Relaxed structures from a DFT study of the fcc Cu(111) / 12 Cl atoms per nm² / fcc Cu(111) junction

They can include metastable forms and reference structures, such as a clean host or a free molecule. Learned potentials proposed many of the starting structures, and made any amorphous part.

One of the parted halves (Cl5Cu60), relaxed in r2SCAN with the first 24 atoms held:
65
Lattice="8.7585 0 0 -4.3793 7.5851 0 0 0 37" pbc="T T F"
Cu 2.917 0.006 27.373
Cu 7.296 0.006 27.373
Cu 0.727 1.271 27.373
Cu 5.106 1.271 27.373
Cu -1.462 2.535 27.373
Cu 2.917 2.535 27.373
Cu 0.727 3.799 27.373
Cu 5.106 3.799 27.373
Cu -1.462 5.063 27.373
Cu 2.917 5.063 27.373
Cu -3.652 6.327 27.373
Cu 0.727 6.327 27.373
Cu 1.457 0.006 29.437
Cu 5.836 0.006 29.437
Cu -0.733 1.271 29.437
Cu 3.647 1.271 29.437
Cu 1.457 2.535 29.437
Cu 5.836 2.535 29.437
Cu -0.733 3.799 29.437
Cu 3.647 3.799 29.437
Cu -2.922 5.063 29.437
Cu 1.457 5.063 29.437
Cu -0.733 6.327 29.437
Cu 3.647 6.327 29.437
Cl 5.575 2.118 19.319
Cl -0.281 3.802 19.32
Cl 5.567 5.47 19.319
Cl 2.168 1.268 19.416
Cl 2.167 6.326 19.416
Cu 7.285 2.521 21.064
Cu 5.073 3.797 21.063
Cu -1.474 5.074 21.066
Cu 7.295 0.013 21.219
Cu 0.692 1.26 21.221
Cu 2.897 2.553 21.221
Cu 2.897 5.043 21.22
Cu 0.692 6.335 21.221
Cu -1.463 7.582 21.221
Cu 5.077 1.248 21.3
Cu 0.732 3.797 21.299
Cu 5.078 6.348 21.299
Cu 7.998 1.286 23.191
Cu 5.83 2.556 23.221
Cu -0.775 3.798 23.224
Cu 3.647 3.798 23.192
Cu 5.83 5.041 23.221
Cu -0.76 6.31 23.192
Cu 1.429 0.011 23.288
Cu 5.809 0 23.288
Cu 3.628 1.258 23.288
Cu 1.449 2.539 23.288
Cu 1.449 5.057 23.288
Cu 3.628 6.338 23.288
Cu 8.736 0.021 25.333
Cu 2.176 1.271 25.326
Cu 6.559 1.276 25.307
Cu -0.02 2.535 25.307
Cu 4.371 2.54 25.307
Cu 2.194 3.799 25.332
Cu 6.554 3.798 25.311
Cu -0.02 5.062 25.307
Cu 4.371 5.058 25.307
Cu -2.2 6.321 25.307
Cu 2.176 6.326 25.326
Cu -0.022 7.577 25.333

One of the parted halves (Cl5Cu60), relaxed in r2SCAN with the first 24 atoms held:
65
Lattice="8.7585 0 0 -4.3793 7.5851 0 0 0 37" pbc="T T F"
Cu 2.92 0 6.5
Cu 7.299 0 6.5
Cu 0.73 1.264 6.5
Cu 5.109 1.264 6.5
Cu -1.46 2.528 6.5
Cu 2.92 2.528 6.5
Cu 0.73 3.793 6.5
Cu 5.109 3.793 6.5
Cu -1.46 5.057 6.5
Cu 2.92 5.057 6.5
Cu -3.649 6.321 6.5
Cu 0.73 6.321 6.5
Cu 1.46 0 8.564
Cu 5.839 0 8.564
Cu -0.73 1.264 8.564
Cu 3.649 1.264 8.564
Cu 1.46 2.528 8.564
Cu 5.839 2.528 8.564
Cu -0.73 3.793 8.564
Cu 3.649 3.793 8.564
Cu -2.92 5.057 8.564
Cu 1.46 5.057 8.564
Cu -0.73 6.321 8.564
Cu 3.649 6.321 8.564
Cu 6.588 1.25 10.605
Cu 2.209 1.279 10.605
Cu 0.011 2.529 10.612
Cu 4.387 2.535 10.631
Cu -2.184 3.798 10.63
Cu 2.207 3.793 10.63
Cu -0.007 5.057 10.605
Cu 4.391 5.057 10.626
Cu -2.184 6.316 10.631
Cu 2.207 6.32 10.631
Cu -4.372 7.579 10.63
Cu 0.011 7.584 10.612
Cu 2.938 0.012 12.65
Cu 0.758 1.269 12.649
Cu 5.137 1.259 12.649
Cu -1.441 2.517 12.65
Cu 0.738 3.798 12.649
Cu 0.738 6.316 12.649
Cu 2.947 2.545 12.746
Cu 5.116 3.814 12.717
Cu -1.46 5.057 12.745
Cu 2.962 5.056 12.714
Cu 5.115 6.299 12.716
Cu 2.947 7.568 12.746
Cu 1.489 0.021 14.638
Cu 5.869 2.507 14.638
Cu 1.455 5.056 14.638
Cu 5.875 0.009 14.716
Cu 3.65 1.272 14.717
Cu 8.03 1.255 14.717
Cu 1.496 2.519 14.716
Cu -0.709 3.811 14.716
Cu -0.71 6.302 14.717
Cu 3.661 3.78 14.872
Cu -2.886 5.056 14.875
Cu 3.661 6.333 14.872
Cl 4.4 0 16.521
Cl 0.02 2.528 16.52
Cl 5.369 3.378 16.618
Cl 2.468 5.062 16.617
Cl -3.38 6.73 16.619

One of the parted halves (Cl3Cu60), relaxed in r2SCAN with the first 24 atoms held:
63
Lattice="8.7585 0 0 -4.3793 7.5851 0 0 0 37" pbc="T T F"
Cu 2.917 0.006 27.373
Cu 7.296 0.006 27.373
Cu 0.727 1.271 27.373
Cu 5.106 1.271 27.373
Cu -1.462 2.535 27.373
Cu 2.917 2.535 27.373
Cu 0.727 3.799 27.373
Cu 5.106 3.799 27.373
Cu -1.462 5.063 27.373
Cu 2.917 5.063 27.373
Cu -3.652 6.327 27.373
Cu 0.727 6.327 27.373
Cu 1.457 0.006 29.437
Cu 5.836 0.006 29.437
Cu -0.733 1.271 29.437
Cu 3.647 1.271 29.437
Cu 1.457 2.535 29.437
Cu 5.836 2.535 29.437
Cu -0.733 3.799 29.437
Cu 3.647 3.799 29.437
Cu -2.922 5.063 29.437
Cu 1.457 5.063 29.437
Cu -0.733 6.327 29.437
Cu 3.647 6.327 29.437
Cl 1.43 2.531 19.348
Cl 5.807 2.541 19.346
Cl -2.175 6.328 19.364
Cu 2.942 0.014 21.198
Cu 5.112 1.229 21.185
Cu 0.691 1.266 21.205
Cu 2.908 2.546 21.196
Cu 7.287 2.525 21.195
Cu 0.733 3.842 21.186
Cu 5.07 3.805 21.205
Cu -1.437 5.057 21.198
Cu 5.055 6.328 21.181
Cu 2.911 5.089 21.268
Cu 0.757 6.328 21.278
Cu 2.911 7.567 21.267
Cu 1.446 0.014 23.241
Cu -0.734 1.289 23.244
Cu 3.635 1.265 23.207
Cu -0.744 3.806 23.207
Cu 3.645 3.782 23.244
Cu 5.825 5.057 23.242
Cu 5.816 0.024 23.277
Cu 1.453 2.533 23.265
Cu 5.832 2.538 23.265
Cu 1.437 5.046 23.278
Cu -0.757 6.328 23.272
Cu 3.66 6.328 23.268
Cu 4.365 0.008 25.323
Cu 8.75 0.012 25.319
Cu 2.186 1.27 25.316
Cu 6.567 1.273 25.317
Cu -0.008 2.544 25.31
Cu 4.371 2.526 25.31
Cu -2.193 3.8 25.316
Cu 2.188 3.797 25.317
Cu -0.014 5.063 25.323
Cu 4.37 5.058 25.318
Cu -2.208 6.328 25.312
Cu 2.185 6.328 25.304
